Relaxed structures from a DFT study of these cases:
- As in place of one Mo atom 0.1 Å below the Mo/Si-terminated tetragonal MoSi2(110) surface
- As in place of one Mo atom 2.3 Å below the Mo/Si-terminated tetragonal MoSi2(110) surface
- As in place of one Mo atom 4.6 Å below the Mo/Si-terminated tetragonal MoSi2(110) surface

They can include metastable forms, forms that only their symmetry keeps from distorting, and reference structures, such as a clean host or a free molecule. Many lattices were held, and may come from another functional. Learned potentials proposed many of the starting structures, and made any amorphous part.

A slab (1 As, 17 Mo and 36 Si atoms), relaxed in rev-vdW-DF2 with the first 18 atoms held:
54
Lattice="7.8727 0 0 -3.9298 6.8142 0 0 0 24.9" pbc="T T F"
Si -0.647 1.121 5.5
Mo 1.969 1.136 5.5
Si 4.585 1.15 5.5
Mo -1.965 3.407 5.5
Si 0.651 3.421 5.5
Si 3.292 3.393 5.5
Si -3.283 5.693 5.5
Si -0.642 5.664 5.5
Mo 1.974 5.678 5.5
Mo 0 0 7.773
Si 2.616 0.014 7.773
Si -1.318 2.286 7.773
Si 1.322 2.257 7.773
Mo 3.938 2.271 7.773
Si -2.612 4.529 7.773
Mo 0.004 4.543 7.773
Si 2.62 4.557 7.773
Si 1.327 6.8 7.773
Si -0.647 1.123 10.045
Mo 1.964 1.133 10.034
Mo -1.96 3.41 10.034
Si 3.289 3.398 10.045
Si -0.644 5.665 10.045
Mo 1.974 5.677 10.043
Si 4.587 1.147 10.052
Si 0.652 3.42 10.05
Si -3.282 5.691 10.05
Mo 0.004 0.001 12.316
Si 2.63 0.01 12.309
Si 1.325 2.268 12.31
Mo 3.94 2.269 12.288
Si 6.551 2.272 12.308
Mo 0.001 4.54 12.316
Si 5.251 4.532 12.31
Si 1.327 6.799 12.34
Si 2.624 4.55 12.36
Mo 1.99 1.147 14.535
Mo 5.887 3.394 14.535
Si 7.216 1.132 14.627
Si 4.574 1.17 14.58
Si 0.637 3.42 14.584
Si -3.275 5.704 14.584
Si -0.646 5.678 14.627
Mo 1.976 5.674 14.638
Si 3.312 3.358 14.663
Mo 0.067 0.032 16.757
Si 1.17 2.258 16.777
Mo -0.057 4.501 16.756
Si -2.536 4.661 16.777
Si 2.673 0.138 16.865
Si 6.419 2.298 16.865
Si 2.723 4.379 16.922
Si 1.546 6.419 17.114
As 4.468 1.354 18.244

A slab (1 As, 17 Mo and 36 Si atoms), relaxed in rev-vdW-DF2 with the first 18 atoms held:
54
Lattice="7.8727 0 0 -3.9298 6.8142 0 0 0 24.9" pbc="T T F"
Si -0.647 1.121 5.5
Mo 1.969 1.136 5.5
Si 4.585 1.15 5.5
Mo -1.965 3.407 5.5
Si 0.651 3.421 5.5
Si 3.292 3.393 5.5
Si -3.283 5.693 5.5
Si -0.642 5.664 5.5
Mo 1.974 5.678 5.5
Mo 0 0 7.773
Si 2.616 0.014 7.773
Si -1.318 2.286 7.773
Si 1.322 2.257 7.773
Mo 3.938 2.271 7.773
Si -2.612 4.529 7.773
Mo 0.004 4.543 7.773
Si 2.62 4.557 7.773
Si 1.327 6.8 7.773
Si -0.648 1.124 10.042
Mo 1.964 1.134 10.038
Si 4.587 1.148 10.047
Mo -1.961 3.409 10.035
Si 0.653 3.42 10.045
Si -3.282 5.692 10.041
Si -0.641 5.664 10.049
Mo 1.975 5.68 10.05
Si 3.29 3.394 10.051
Mo 0.006 0.006 12.318
Si 2.629 0.015 12.305
Si 1.328 2.27 12.312
Mo 3.938 2.275 12.3
Si 6.551 2.277 12.306
Mo -0.003 4.541 12.318
Si 2.621 4.549 12.343
Si 5.252 4.529 12.296
Si 1.321 6.808 12.346
Si 7.221 1.116 14.575
Mo 1.994 1.157 14.571
Si 0.639 3.418 14.642
Si 3.301 3.371 14.632
Mo 5.894 3.4 14.553
Si -3.279 5.691 14.562
Si -0.649 5.665 14.579
Mo 1.963 5.652 14.626
Si 4.573 1.173 14.672
Mo -3.889 6.786 16.706
Si 1.223 2.122 16.833
Si 6.557 2.265 16.815
Mo -0.082 4.511 16.808
Si -2.576 4.567 16.777
Si -1.358 6.736 16.795
Si 5.239 0.067 16.868
Si 2.584 4.808 17.002
As 1.692 3.472 18.654

A slab (1 As, 17 Mo and 36 Si atoms), relaxed in rev-vdW-DF2 with the first 18 atoms held:
54
Lattice="7.8727 0 0 -3.9298 6.8142 0 0 0 24.9" pbc="T T F"
Si -0.647 1.121 5.5
Mo 1.969 1.136 5.5
Si 4.585 1.15 5.5
Mo -1.965 3.407 5.5
Si 0.651 3.421 5.5
Si 3.292 3.393 5.5
Si -3.283 5.693 5.5
Si -0.642 5.664 5.5
Mo 1.974 5.678 5.5
Mo 0 0 7.773
Si 2.616 0.014 7.773
Si -1.318 2.286 7.773
Si 1.322 2.257 7.773
Mo 3.938 2.271 7.773
Si -2.612 4.529 7.773
Mo 0.004 4.543 7.773
Si 2.62 4.557 7.773
Si 1.327 6.8 7.773
Mo 1.976 1.141 10.04
Si 4.595 1.151 10.04
Mo -1.965 3.407 10.025
Si 0.646 3.413 10.04
Si 3.295 3.402 10.038
Si -0.652 5.666 10.038
Mo 1.966 5.675 10.04
Si -0.65 1.127 10.077
Si -3.28 5.688 10.071
Si 5.258 0.004 12.309
Si 1.306 2.265 12.309
Mo 3.932 2.27 12.298
Si -2.592 4.494 12.348
Mo 0.009 4.548 12.298
Si 2.635 4.547 12.312
Mo -3.926 6.808 12.331
Si -1.312 6.812 12.312
Si -1.339 2.323 12.388
Mo 1.936 1.117 14.534
Mo 2.008 5.698 14.534
Si 4.525 1.13 14.583
Si 3.202 3.352 14.583
Si 0.7 3.464 14.583
Si -0.561 5.722 14.583
Si -0.64 1.11 14.658
Si -3.313 5.746 14.67
As -2.009 3.485 15.449
Mo 3.933 2.282 16.749
Mo -0.001 4.554 16.749
Mo -0.013 0.024 16.844
Si 2.611 0.031 16.918
Si 1.321 2.269 16.923
Si 2.612 4.57 16.918
Si 1.319 6.806 16.923
Si 6.604 2.195 17.55
Si -2.677 4.654 17.588

A slab (1 As, 17 Mo and 36 Si atoms), relaxed in rev-vdW-DF2 with the first 18 atoms held:
54
Lattice="7.8727 0 0 -3.9298 6.8142 0 0 0 24.9" pbc="T T F"
Si -0.647 1.121 5.5
Mo 1.969 1.136 5.5
Si 4.585 1.15 5.5
Mo -1.965 3.407 5.5
Si 0.651 3.421 5.5
Si 3.292 3.393 5.5
Si -3.283 5.693 5.5
Si -0.642 5.664 5.5
Mo 1.974 5.678 5.5
Mo 0 0 7.773
Si 2.616 0.014 7.773
Si -1.318 2.286 7.773
Si 1.322 2.257 7.773
Mo 3.938 2.271 7.773
Si -2.612 4.529 7.773
Mo 0.004 4.543 7.773
Si 2.62 4.557 7.773
Si 1.327 6.8 7.773
Mo 1.979 1.14 10.033
Si 4.597 1.149 10.034
Mo -1.964 3.405 10.025
Si 0.645 3.412 10.041
Si 3.298 3.403 10.039
Si -0.655 5.662 10.046
Mo 1.965 5.672 10.03
Si -0.651 1.13 10.073
Si -3.276 5.681 10.073
Mo 0.002 0 12.288
Si 2.618 -0.001 12.307
Si 1.312 2.271 12.305
Mo 3.927 2.263 12.283
Mo 0.012 4.543 12.305
Si 2.628 4.549 12.298
Si 1.319 6.812 12.294
Si 6.533 2.316 12.401
Si 5.275 4.501 12.447
Si 4.521 1.111 14.544
Si 3.381 3.399 14.544
Mo 2.004 5.718 14.529
Si -0.614 1.079 14.557
Mo 1.928 1.145 14.553
Si 0.716 3.471 14.6
Si -0.68 5.59 14.6
Si -3.266 5.691 14.617
As -1.419 2.471 16.503
Mo 3.988 2.301 16.662
Mo -0.014 0.054 16.797
Mo 0.044 4.546 16.782
Si 2.662 4.619 16.841
Si 2.694 0.057 16.857
Si 1.561 2.335 16.902
Si 1.313 6.786 16.853
Si -2.676 4.691 17.095
Si -0.097 2.184 18.479

A slab (1 As, 17 Mo and 36 Si atoms), relaxed in rev-vdW-DF2 with the first 18 atoms held:
54
Lattice="7.8727 0 0 -3.9298 6.8142 0 0 0 24.9" pbc="T T F"
Si -0.647 1.121 5.5
Mo 1.969 1.136 5.5
Si 4.585 1.15 5.5
Mo -1.965 3.407 5.5
Si 0.651 3.421 5.5
Si 3.292 3.393 5.5
Si -3.283 5.693 5.5
Si -0.642 5.664 5.5
Mo 1.974 5.678 5.5
Mo 0 0 7.773
Si 2.616 0.014 7.773
Si -1.318 2.286 7.773
Si 1.322 2.257 7.773
Mo 3.938 2.271 7.773
Si -2.612 4.529 7.773
Mo 0.004 4.543 7.773
Si 2.62 4.557 7.773
Si 1.327 6.8 7.773
Mo 1.958 1.138 10.041
Si 7.211 1.126 10.039
Mo -1.962 3.418 10.041
Si 0.663 3.42 10.049
Si 3.306 3.367 10.004
Si -0.639 5.679 10.039
Si 4.584 5.682 10.049
Si 4.573 1.17 10.085
Mo 1.987 5.654 10.064
Si 2.585 0.033 12.314
Si 5.24 0.013 12.325
Mo 7.849 0.011 12.329
Si 1.179 2.245 12.31
Si -1.325 2.321 12.314
Si -2.532 4.643 12.31
Mo 0.005 4.569 12.329
Si 2.542 4.691 12.417
As 3.802 2.5 12.872
Mo 1.973 1.218 14.576
Mo 5.832 3.443 14.576
Si -0.674 1.188 14.663
Si 0.594 3.475 14.674
Si -0.689 5.72 14.663
Si -3.303 5.768 14.673
Mo 1.921 5.766 14.658
Si 4.586 1.147 14.94
Si 3.185 3.576 14.967
Mo -0.004 0.094 16.793
Mo -0.077 4.592 16.793
Mo 3.892 2.35 16.922
Si 2.556 0.094 16.995
Si 1.28 2.313 17.004
Si -1.36 2.376 16.995
Si -2.641 4.591 17.004
Si 5.239 0.013 17.095
Si 2.536 4.702 17.111
